Relaxed structures: Fm-3m TaC(100) on P213 CoSi(100)

2 cells of TaC(100) on 1 of CoSi(100), with [010] along [010]; the film is strained by −1.8% and −1.8% in the plane and +0.6% along its normal. The learned potential PET-MAD placed the film on the substrate, for up to three pairs of terminations. DFT then relaxed up to 6 Å on each side of the interface, with the rest of the substrate held and the rest of the film rigid, and the same atoms of each slab alone.

The interface (12 C, 12 Co, 12 Si and 12 Ta atoms), relaxed in r2SCAN+rVV10:
48
Lattice="4.3759 0 0 0 4.3759 0 0 0 38.4" pbc="T T F"
Si 2.671 2.561 6.732
Co 0.473 1.757 6.798
Si 0.418 3.941 7.375
Co 2.644 0.418 7.608
Si 3.968 1.772 8.874
Co 1.739 2.651 8.887
Si 1.769 0.405 9.689
Co 3.916 3.902 9.768
Co 0.455 1.722 11.02
Si 2.596 2.591 11.061
Co 2.644 0.456 11.921
Si 0.41 3.966 11.875
Si 3.966 1.778 13.243
Co 1.732 2.644 13.198
Si 1.778 0.411 14.057
Co 3.922 3.919 14.107
Co 0.45 1.722 15.392
Si 2.6 2.6 15.43
Si 0.399 3.954 16.249
Co 2.656 0.455 16.296
Co 1.722 2.686 17.557
Si 3.973 1.754 17.657
Si 1.726 0.557 18.389
Co 3.92 3.867 18.578
C 1.745 1.234 20.421
Ta 3.932 1.268 20.532
Ta 1.744 3.399 20.477
C 3.931 3.436 20.517
Ta 1.742 1.227 22.712
C 3.93 1.231 22.703
C 1.743 3.425 22.705
Ta 3.93 3.427 22.77
C 1.74 1.23 24.989
Ta 3.929 1.229 24.95
Ta 1.741 3.416 24.954
C 3.929 3.417 25.001
Ta 1.741 1.229 27.243
C 3.929 1.229 27.243
C 1.741 3.417 27.243
Ta 3.929 3.417 27.243
Ta 3.928 1.23 29.424
Ta 1.74 3.417 29.424
C 1.738 1.229 29.502
C 3.926 3.417 29.502
Ta 1.744 1.233 31.572
Ta 3.932 3.421 31.572
C 3.932 1.232 31.811
C 1.744 3.42 31.811

The strained slab of Fm-3m TaC(100) alone (12 C and 12 Ta atoms), relaxed in r2SCAN+rVV10:
24
Lattice="4.3759 0 0 0 4.3759 0 0 0 25.6" pbc="T T F"
C 1.733 1.173 7.102
C 3.921 3.361 7.102
Ta 3.921 1.173 7.308
Ta 1.733 3.361 7.308
C 3.921 1.173 9.388
C 1.733 3.361 9.388
Ta 1.733 1.173 9.465
Ta 3.921 3.361 9.465
Ta 3.924 1.176 11.619
Ta 1.736 3.364 11.619
C 1.736 1.176 11.692
C 3.924 3.364 11.692
Ta 1.734 1.173 13.919
C 3.922 1.173 13.919
C 1.734 3.361 13.919
Ta 3.922 3.361 13.919
Ta 3.92 1.174 16.1
Ta 1.732 3.362 16.1
C 1.731 1.174 16.179
C 3.919 3.362 16.179
Ta 1.736 1.178 18.248
Ta 3.924 3.366 18.248
C 3.924 1.176 18.488
C 1.736 3.364 18.488
